Relaxed point defects in SiC (P63mc)

Each is one defect in a periodic cell, named by the atoms that it adds and removes. Nearby atoms may have rearranged, and its site needn't be the most stable one. Unless it was free, the lattice is the bulk crystal's, which may come from another functional.

One interstitial C atom (C49Si48, charge +1, atomic moments summing to 0.6 μB), loosely relaxed in r2SCAN:
97
Lattice="0 0 10.0762 9.233 5.3307 0 0 10.6613 0" pbc="T T T"
Si 1.531 2.672 0.003
Si 4.611 2.664 0
Si 4.615 7.992 -0.001
Si 3.075 10.652 0.004
C 8.767 5.063 1.48
C 1.59 2.739 1.891
C 4.618 2.667 1.888
C 0.005 5.344 1.888
C 6.071 5.337 1.867
C 3.066 5.359 1.879
C 1.539 8.025 1.894
C 4.631 7.994 1.889
C 7.722 7.984 1.891
C 6.17 10.636 1.88
C 3.159 10.668 1.895
C 7.655 13.242 1.867
C 0.421 0.245 2.326
Si 3.094 1.787 2.532
Si 4.564 4.443 2.518
Si 1.555 4.496 2.523
Si 3.093 7.109 2.52
Si 6.162 7.102 2.527
Si 4.668 9.76 2.524
Si 7.701 9.786 2.519
Si 6.127 12.391 2.519
Si 9.229 12.445 2.527
Si 7.462 14.962 2.505
Si 0.074 2.002 2.638
Si 1.763 9.722 2.648
C 3.077 1.777 4.426
C 4.611 4.442 4.406
C 1.548 4.459 4.417
C 0.008 7.115 4.415
C 3.091 7.105 4.412
C 6.167 7.111 4.415
C 4.635 9.773 4.417
C 7.699 9.786 4.411
C 6.151 12.435 4.407
C 7.689 15.099 4.365
C 0.009 1.842 4.485
C 1.602 9.745 4.492
Si 4.62 2.668 5.041
Si 0.006 5.338 5.041
Si 3.084 5.335 5.045
Si 6.149 5.332 5.024
Si 4.626 7.998 5.041
Si 0.017 10.67 4.986
Si 6.162 10.665 5.044
Si 7.693 13.32 5.026
Si 1.564 2.694 5.074
Si 1.56 7.971 5.063
Si 7.685 8.026 5.059
Si 3.115 10.667 5.076
C 1.548 2.676 6.947
C 4.617 2.667 6.926
C 0.001 5.331 6.926
C 3.075 5.33 6.929
C 6.142 5.327 6.9
C 9.226 5.328 6.903
C 1.551 7.98 6.929
C 4.617 7.998 6.926
C 7.686 8.016 6.925
C 3.091 10.665 6.949
C 6.152 10.661 6.928
C 7.684 13.319 6.903
Si 1.547 0.894 7.54
Si 6.155 3.554 7.543
Si 4.609 6.222 7.548
Si 7.666 6.236 7.494
Si -0.001 8.855 7.497
Si 7.692 11.542 7.548
Si 0 3.559 7.56
Si 3.087 3.558 7.568
Si 1.538 6.213 7.565
Si 3.081 8.882 7.562
Si 6.149 8.889 7.564
Si 4.624 11.557 7.569
C 6.151 3.553 9.442
C 4.597 6.221 9.439
C 7.631 6.246 9.373
C 7.684 11.534 9.439
C 9.222 14.157 9.38
C 1.517 0.879 9.458
C 3.075 3.553 9.458
C 1.531 6.221 9.459
C 3.078 8.884 9.456
C 6.152 8.88 9.457
C 9.232 8.887 9.454
C 4.611 11.55 9.46
Si 9.156 5.296 9.793
Si 6.12 5.332 10.046
Si 7.675 13.298 10.048
Si 3.066 5.334 10.071
Si 1.54 8.001 10.067
Si 7.696 7.998 10.064
Si 6.149 10.651 10.071
Si 9.227 10.664 10.075

One interstitial C atom (C49Si48, charge +3, atomic moments summing to 0.6 μB), relaxed in r2SCAN:
97
Lattice="0 0 10.0762 9.233 5.3307 0 0 10.6613 0" pbc="T T T"
C 1.537 2.678 1.853
C 4.616 2.665 1.878
C -0.001 5.337 1.877
C 3.076 5.338 1.877
C 6.148 5.326 1.877
C 9.219 5.322 1.853
C 1.537 7.993 1.878
C 4.622 7.992 1.877
C 7.691 7.995 1.878
C 3.088 10.653 1.854
C 6.161 10.656 1.878
C 7.686 13.322 1.878
Si 0.002 1.773 2.408
Si 3.071 1.773 2.408
Si 1.536 9.776 2.408
Si 4.606 4.442 2.493
Si 7.677 4.432 2.482
Si 1.537 4.457 2.482
Si 3.08 7.114 2.493
Si 6.156 7.098 2.493
Si 4.629 9.764 2.482
Si 7.701 9.772 2.493
Si 6.149 12.429 2.493
Si 9.225 12.443 2.493
C 1.533 0.886 4.283
C 0.186 1.667 4.345
C 2.89 1.669 4.346
C 1.536 9.987 4.346
C 4.579 4.424 4.397
C 7.644 4.413 4.388
C 1.538 4.496 4.388
C 6.186 7.083 4.397
C 3.08 7.15 4.397
C 4.663 9.745 4.388
C 7.732 9.754 4.397
C 6.12 12.414 4.397
C 9.227 12.476 4.397
Si 6.129 5.312 5.04
Si 0.002 5.36 5.04
Si 3.075 5.363 5.04
Si 4.643 7.982 5.039
Si 6.182 10.643 5.04
Si 7.665 13.312 5.041
Si 4.646 2.682 5.071
Si 1.541 2.839 5.127
Si 1.537 7.962 5.071
Si 7.663 8.012 5.072
Si 3.229 10.576 5.127
Si 9.079 15.902 5.129
C 1.539 2.68 6.942
C 4.599 2.655 6.92
C 0.001 5.339 6.915
C 3.077 5.34 6.915
C 6.147 5.324 6.916
C 9.219 5.322 6.943
C 1.538 8.015 6.921
C 4.625 7.992 6.915
C 7.711 7.985 6.92
C 3.091 10.653 6.942
C 6.163 10.655 6.915
C 7.684 13.322 6.916
Si 1.539 0.888 7.549
Si 3.087 3.575 7.57
Si 6.156 3.554 7.557
Si 1.539 6.218 7.556
Si 4.617 6.219 7.558
Si 7.672 6.215 7.571
Si 3.092 8.866 7.57
Si 6.155 8.884 7.556
Si 9.226 8.905 7.57
Si 4.64 11.546 7.57
Si 7.695 11.549 7.559
Si 9.219 14.197 7.571
C 1.539 0.888 9.43
C 3.083 3.56 9.444
C 6.153 3.552 9.442
C 1.54 6.222 9.441
C 4.617 6.22 9.442
C 7.687 6.219 9.444
C 3.081 8.877 9.444
C 6.159 8.883 9.441
C 9.229 8.89 9.444
C 7.695 11.549 9.443
C 4.625 11.55 9.444
C 9.23 14.208 9.445
Si 1.539 2.674 10.039
Si 9.224 5.325 10.039
Si 3.086 10.656 10.039
Si 4.618 2.666 10.059
Si 3.08 5.338 10.064
Si 6.147 5.327 10.064
Si 1.538 7.993 10.058
Si 4.622 7.99 10.064
Si 7.692 7.996 10.058
Si 6.162 10.659 10.064
Si 9.231 10.668 10.064
Si 7.687 13.32 10.064

One interstitial C atom (C49Si48, charge -1, atomic moments summing to 0.5 μB), loosely relaxed in r2SCAN:
97
Lattice="0 0 10.0762 9.233 5.3307 0 0 10.6613 0" pbc="T T T"
Si 4.607 2.671 0.003
Si 4.605 8.004 -0.001
Si 9.224 10.668 0.003
C 8.845 5.599 1.68
C 1.516 2.657 1.877
C 4.595 2.658 1.889
C 3.06 5.291 1.877
C 6.051 5.339 1.867
C 1.606 7.904 1.876
C 4.612 7.999 1.888
C 7.616 8.106 1.859
C 3.152 10.643 1.882
C 6.167 10.705 1.876
C 9.226 10.682 1.889
C 7.698 13.357 1.878
Si 1.52 4.439 2.513
Si 4.571 4.423 2.513
Si 7.587 4.471 2.51
Si 3.107 7.037 2.516
Si 0.015 7.137 2.526
Si 6.139 7.116 2.505
Si 9.129 7.23 2.485
Si 4.675 9.784 2.517
Si 7.675 9.831 2.511
Si 3.052 12.41 2.527
Si 6.148 12.461 2.513
Si 1.87 9.551 2.68
C 0.357 10.361 2.746
C 1.538 4.442 4.407
C 4.6 4.425 4.406
C 7.609 4.426 4.404
C 0.016 7.125 4.422
C 3.107 7.058 4.414
C 6.157 7.105 4.403
C 9.207 7.171 4.374
C 4.672 9.77 4.413
C 7.7 9.795 4.404
C 3.071 12.415 4.422
C 6.155 12.436 4.408
C 1.754 9.649 4.565
Si 0.065 10.612 4.696
Si 1.521 2.659 5.023
Si 0.005 5.339 5.03
Si 3.08 5.305 5.038
Si 6.132 5.325 5.035
Si 4.628 7.989 5.029
Si 7.691 8.012 5.025
Si 6.179 10.67 5.038
Si 4.615 13.319 5.032
Si 7.688 13.344 5.032
Si 1.592 7.937 5.101
Si 3.156 10.644 5.099
C 0.007 10.661 6.837
C 1.532 2.666 6.912
C 4.616 2.666 6.922
C -0.001 5.333 6.921
C 3.071 5.322 6.927
C 6.134 5.335 6.91
C 4.611 7.999 6.918
C 7.683 8.012 6.902
C 6.159 10.672 6.926
C 7.692 13.332 6.92
C 1.544 7.965 6.967
C 3.108 10.672 6.965
Si 6.154 3.563 7.546
Si 7.698 6.219 7.482
Si 0.005 8.909 7.522
Si 6.149 8.892 7.546
Si 9.226 8.884 7.542
Si 1.523 11.538 7.516
Si 3.073 3.546 7.55
Si 1.535 6.205 7.576
Si 4.608 6.223 7.551
Si 3.079 8.886 7.563
Si 4.627 11.562 7.576
Si 7.699 11.559 7.554
C 1.532 0.892 9.43
C 3.068 3.552 9.443
C 6.147 3.563 9.445
C 4.59 6.23 9.443
C 7.641 6.255 9.368
C 0.001 8.901 9.442
C 6.132 8.908 9.437
C 9.222 8.892 9.442
C 7.693 11.564 9.447
C 1.529 6.216 9.458
C 3.074 8.889 9.453
C 4.613 11.563 9.46
Si 9.173 5.377 9.979
Si 7.664 8.017 10.05
Si 1.525 2.66 10.065
Si 3.063 5.325 10.072
Si 6.131 5.347 10.056
Si 1.54 8.001 10.075
Si 3.068 10.66 10.075
Si 6.151 10.681 10.072
Si 7.695 13.347 10.069

One interstitial Si atom (C48Si49, charge +3, atomic moments summing to 0.3 μB), loosely relaxed in r2SCAN:
97
Lattice="0 0 10.0762 9.233 5.3307 0 0 10.6613 0" pbc="T T T"
Si 1.532 0.89 1.278
C 1.54 2.63 1.867
C 4.648 2.683 1.882
C 3.088 5.312 1.879
C 6.169 5.347 1.882
C 1.545 7.949 1.885
C 4.601 7.991 1.882
C 7.655 8.026 1.886
C 0.039 10.682 1.867
C 3.042 10.682 1.866
C 6.144 10.681 1.879
C 9.221 10.651 1.883
C 7.714 13.332 1.881
Si 7.661 4.423 2.52
Si 1.534 4.483 2.516
Si 4.629 4.458 2.527
Si 3.087 7.076 2.526
Si 6.128 7.112 2.53
Si 4.65 9.748 2.515
Si 7.669 9.799 2.527
Si 6.176 12.443 2.525
Si 9.222 12.415 2.53
Si 3.204 1.855 2.635
Si 9.09 7.187 2.628
Si 1.533 9.61 2.631
C 1.531 4.428 4.399
C 4.617 4.441 4.411
C 7.699 4.446 4.402
C 3.07 7.099 4.41
C 6.146 7.11 4.412
C 4.599 9.775 4.399
C 7.682 9.772 4.411
C 6.154 12.441 4.41
C 9.229 12.43 4.412
C 3.079 1.779 4.457
C 9.215 7.111 4.452
C 1.532 9.758 4.454
Si 3.079 5.326 5.032
Si 6.15 5.336 5.035
Si 4.606 7.989 5.034
Si 6.151 10.666 5.032
Si 9.221 10.658 5.034
Si 7.696 13.321 5.034
Si 1.532 2.675 5.057
Si 4.642 2.681 5.057
Si 9.218 5.323 5.058
Si 1.534 7.959 5.06
Si 7.658 8.012 5.06
Si 3.082 10.652 5.057
C 4.624 2.671 6.928
C 3.075 5.33 6.916
C 6.154 5.33 6.917
C 1.537 7.983 6.931
C 4.615 7.996 6.917
C 7.682 8.002 6.931
C 6.153 10.661 6.915
C 9.231 10.661 6.917
C 7.692 13.327 6.917
C 1.536 2.666 6.951
C 9.232 5.331 6.952
C 3.077 10.66 6.951
Si 1.54 0.889 7.528
Si 3.097 3.567 7.536
Si 4.616 6.219 7.546
Si 7.671 6.23 7.536
Si 3.079 8.859 7.536
Si 9.211 8.899 7.536
Si 4.637 11.561 7.536
Si 7.693 11.55 7.546
Si 9.231 14.191 7.536
Si 6.163 3.559 7.553
Si 1.538 6.208 7.554
Si 6.145 8.89 7.555
C 3.111 3.578 9.432
C 6.161 3.558 9.449
C 4.622 6.22 9.444
C 7.662 6.239 9.435
C 0.001 8.849 9.436
C 3.086 8.843 9.433
C 9.201 8.913 9.433
C 4.654 11.569 9.432
C 7.698 11.554 9.444
C 1.542 6.215 9.451
C 6.154 8.89 9.452
C 1.549 11.554 9.524
Si 1.535 2.848 9.966
Si 9.085 5.248 9.965
Si 3.234 10.569 9.964
Si 4.633 2.675 10.07
Si 6.135 5.326 10.072
Si 3.087 5.352 10.072
Si 1.543 7.977 10.072
Si 4.633 7.979 10.074
Si 7.681 8.009 10.073
Si 6.178 10.66 10.072
Si 9.226 10.685 10.073
Si 7.679 13.313 10.072

One interstitial Si atom (C92Si93, charge +4), relaxed in r2SCAN:
185
Lattice="1.5388 7.996 10.0762 10.7718 7.996 0 -9.233 10.6613 0" pbc="T T T"
Si -3.081 5.33 0.002
Si 6.155 5.334 0.001
Si -1.536 7.997 0.004
Si 1.538 8.001 0.005
Si 4.611 8.001 0.005
Si 0.007 10.656 0.008
Si 3.077 10.657 0.009
Si 6.145 10.66 0.004
Si -1.535 13.32 0.004
Si 1.538 13.314 0.007
Si 4.617 13.315 0.006
Si -7.695 11.549 1.257
C 1.538 2.609 1.867
C -0.005 5.317 1.887
C 3.081 5.317 1.887
C -4.631 8.001 1.885
C -1.543 7.99 1.892
C 1.538 7.99 1.894
C 4.618 7.99 1.894
C 7.705 8.003 1.885
C -6.205 10.69 1.866
C -3.087 10.667 1.886
C -0.005 10.656 1.894
C 3.072 10.655 1.896
C 6.143 10.658 1.893
C 9.195 10.681 1.885
C -4.581 13.345 1.886
C -1.526 13.329 1.89
C 1.539 13.314 1.893
C 4.614 13.316 1.892
C 7.681 13.332 1.89
C -3.066 15.998 1.89
C 0.015 15.995 1.884
C 3.077 15.952 1.885
C 1.587 18.685 1.866
Si -1.563 4.47 2.533
Si 1.537 4.498 2.537
Si -3.077 7.107 2.527
Si 0 7.114 2.527
Si 3.076 7.114 2.527
Si 6.152 7.108 2.528
Si -4.568 9.744 2.54
Si -1.533 9.764 2.527
Si 1.536 9.768 2.526
Si 4.605 9.769 2.526
Si 7.658 9.776 2.532
Si -3.042 12.44 2.535
Si 0.004 12.428 2.526
Si 3.076 12.425 2.528
Si 6.148 12.432 2.526
Si -4.595 15.129 2.532
Si -1.537 15.1 2.528
Si 1.527 15.068 2.533
Si 4.628 15.07 2.533
Si -0.047 17.739 2.538
Si 10.623 9.857 2.644
Si -6.009 12.521 2.645
Si 3.077 17.599 2.645
C 1.536 4.429 4.407
C -0.003 7.103 4.421
C 3.076 7.102 4.422
C -4.627 9.777 4.409
C -1.544 9.77 4.416
C 1.535 9.769 4.423
C 4.613 9.769 4.423
C 7.69 9.773 4.419
C -3.074 12.439 4.42
C 0.001 12.436 4.417
C 3.076 12.434 4.424
C 6.152 12.437 4.417
C 9.224 12.438 4.419
C -4.61 15.102 4.419
C -1.533 15.104 4.416
C 1.54 15.1 4.419
C 4.613 15.1 4.419
C 7.687 15.104 4.415
C -3.075 17.769 4.421
C 0.009 17.772 4.407
C -6.147 12.442 4.459
C 3.076 17.758 4.458
C 1.528 20.438 4.458
Si -0.013 5.33 5.039
Si -1.547 7.994 5.037
Si 1.536 7.995 5.032
Si 4.616 7.995 5.033
Si -3.072 10.664 5.047
Si -0.006 10.661 5.032
Si 3.073 10.659 5.033
Si 6.148 10.665 5.036
Si -1.53 13.327 5.045
Si 1.537 13.32 5.041
Si 4.615 13.321 5.041
Si 7.682 13.33 5.045
Si -6.148 15.989 5.035
Si -3.067 15.991 5.041
Si 0.003 15.982 5.047
Si 6.152 15.983 5.047
Si -1.542 18.66 5.042
Si 9.201 10.677 5.073
Si -4.585 13.34 5.075
Si 3.077 15.957 5.076
Si 1.526 18.648 5.073
Si 4.629 18.647 5.074
Si 3.076 21.334 5.071
C 1.535 7.991 6.947
C -3.082 10.66 6.929
C -0.009 10.663 6.924
C 3.076 10.662 6.949
C 6.16 10.664 6.926
C -4.613 13.325 6.943
C -1.538 13.327 6.93
C 1.537 13.331 6.927
C 4.616 13.332 6.928
C 7.692 13.328 6.931
C 10.768 13.318 6.923
C -6.157 15.979 6.921
C -3.072 15.987 6.926
C 0.002 15.995 6.929
C 3.077 15.988 6.944
C 6.152 15.995 6.928
C 9.225 15.988 6.924
C -4.615 18.652 6.947
C -1.531 18.654 6.924
C 1.539 18.655 6.938
C 4.616 18.655 6.939
C -0.004 21.322 6.943
C 3.077 21.318 6.938
Si -0.025 8.892 7.526
Si 3.076 8.883 7.491
Si 1.517 11.564 7.528
Si 4.632 11.565 7.529
Si -7.699 16.855 7.527
Si -4.612 16.854 7.528
Si -3.056 19.553 7.528
Si -1.548 11.553 7.556
Si 7.695 11.557 7.563
Si -3.072 14.211 7.564
Si -0.004 14.218 7.557
Si 3.076 14.213 7.563
Si 6.156 14.221 7.558
Si 9.228 14.214 7.553
Si -1.535 16.877 7.556
Si 1.537 16.875 7.571
Si 4.617 16.876 7.571
Si 7.688 16.881 7.557
Si 0.002 19.544 7.567
Si 3.078 19.54 7.573
Si 6.157 19.542 7.57
Si 1.536 22.206 7.565
Si 4.619 22.2 7.565
C 1.505 11.574 9.435
C 4.647 11.574 9.436
C -4.612 16.839 9.434
C 10.733 16.893 9.434
C -3.041 19.559 9.434
C 3.072 24.835 9.433
C 3.077 8.883 9.507
C -1.547 11.549 9.454
C -3.079 14.205 9.456
C -0.009 14.22 9.453
C 3.076 14.214 9.458
C 6.162 14.222 9.454
C 9.234 14.213 9.451
C -1.54 16.879 9.454
C 1.537 16.878 9.46
C 4.614 16.879 9.46
C 7.685 16.882 9.453
C 0.009 19.544 9.457
C 3.08 19.541 9.459
C 6.152 19.542 9.458
C -1.535 22.213 9.458
C 1.539 22.2 9.455
C 4.615 22.203 9.457
Si 3.076 10.83 9.939
Si 12.164 15.906 9.938
Si -4.472 18.572 9.938
Si -0.025 10.673 10.069
Si 1.526 13.361 10.073
Si 4.627 13.361 10.073
Si -3.055 15.964 10.074
Si 9.196 15.984 10.071
Si -1.505 18.647 10.074
Si -3.056 21.334 10.071
Si 1.516 23.959 10.073
Si 4.616 23.959 10.071
